Relaxed crystal structures

CoIr7 (Fm-3m), relaxed in r2SCAN:
{"group": "Fm-3m", "cell": {"a": 7.643}, "sites": [["Co", "4a", 0, 0, 0], ["Ir", "4b", 0.5, 0.5, 0.5], ["Ir", "24d", 0, 0.25, 0.25]]}

TiTaCo6 (Fm-3m), relaxed in r2SCAN:
{"group": "Fm-3m", "cell": {"a": 7.206}, "sites": [["Ti", "4a", 0, 0, 0], ["Ta", "4b", 0.5, 0.5, 0.5], ["Co", "24d", 0, 0.25, 0.25]]}

Co7Zn (Fm-3m), relaxed in r2SCAN:
{"group": "Fm-3m", "cell": {"a": 7.093}, "sites": [["Zn", "4a", 0, 0, 0], ["Co", "4b", 0.5, 0.5, 0.5], ["Co", "24d", 0, 0.25, 0.25]]}

Co7Rh (Fm-3m), relaxed in r2SCAN:
{"group": "Fm-3m", "cell": {"a": 7.145}, "sites": [["Rh", "4a", 0, 0, 0], ["Co", "4b", 0.5, 0.5, 0.5], ["Co", "24d", 0, 0.25, 0.25]]}

Co6RhPt (P4/mmm), relaxed in r2SCAN:
{"group": "P4/mmm", "cell": {"a": 3.637, "c": 7.293}, "sites": [["Pt", "1a", 0, 0, 0], ["Rh", "1b", 0, 0, 0.5], ["Co", "1c", 0.5, 0.5, 0], ["Co", "1d", 0.5, 0.5, 0.5], ["Co", "4i", 0, 0.5, 0.2536]]}
